Relaxed structures from a DFT study of gaseous AsCl; name: arsenic monochloride

They can include metastable forms and fragments. An ion may have rearranged or come apart. Learned potentials proposed many of the starting structures.

The neutral form of AsCl (1 As and 1 Cl atoms, triplet), relaxed in ωB97X-D3(BJ):
2
pbc="F F F"
As -0.668 0.255 0.796
Cl 0.668 -0.255 -0.796

The cation of AsCl (1 As and 1 Cl atoms, charge +1, doublet), relaxed in ωB97X-D3(BJ):
2
pbc="F F F"
As -0.624 0.226 0.765
Cl 0.624 -0.226 -0.765

The anion of AsCl (1 As and 1 Cl atoms, charge -1, doublet), relaxed in ωB97X-D3(BJ):
2
pbc="F F F"
As -0.727 0.294 0.828
Cl 0.727 -0.294 -0.828
